Relaxed crystal structures

Ta2Mo3N2 (I4/mmm), relaxed in r2SCAN:
{"group": "I4/mmm", "cell": {"a": 3.09, "c": 18.846}, "sites": [["Mo", "2b", 0, 0, 0.5], ["Mo", "4e", 0, 0, 0.0834], ["N", "4e", 0, 0, 0.1996], ["Ta", "4e", 0, 0, 0.319]]}

TaMo2N (I4/mmm), no spin, relaxed in r2SCAN:
{"group": "I4/mmm", "cell": {"a": 3.11, "c": 11.17}, "sites": [["N", "2a", 0, 0, 0], ["Ta", "2b", 0, 0, 0.5], ["Mo", "4e", 0, 0, 0.1868]]}

TiNbMo2N2 (P4mm), relaxed in r2SCAN:
{"group": "P4mm", "cell": {"a": 3.072, "c": 7.704}, "sites": [["Mo", "1a", 0, 0, 0.099], ["N", "1a", 0, 0, 0.3797], ["Ti", "1a", 0, 0, 0.6644], ["Nb", "1b", 0.5, 0.5, 0.3511], ["N", "1b", 0.5, 0.5, 0.6349], ["Mo", "1b", 0.5, 0.5, 0.9102]]}

NbMo3N2 (P4mm), relaxed in PBEsol:
{"group": "P4mm", "cell": {"a": 3.047, "c": 7.711}, "sites": [["Mo", "1a", 0, 0, 0.099], ["N", "1a", 0, 0, 0.3757], ["Mo", "1a", 0, 0, 0.6609], ["Nb", "1b", 0.5, 0.5, 0.3393], ["N", "1b", 0.5, 0.5, 0.6288], ["Mo", "1b", 0.5, 0.5, 0.8944]]}

Ta2WMo3N2 (P4mm), relaxed in r2SCAN:
{"group": "P4mm", "cell": {"a": 3.102, "c": 11.003}, "sites": [["W", "1a", 0, 0, 0.9247], ["Mo", "1a", 0, 0, 0.2135], ["N", "1a", 0, 0, 0.4126], ["Ta", "1a", 0, 0, 0.6175], ["Mo", "1b", 0.5, 0.5, 0.0755], ["Mo", "1b", 0.5, 0.5, 0.7853], ["N", "1b", 0.5, 0.5, 0.5861], ["Ta", "1b", 0.5, 0.5, 0.3818]]}
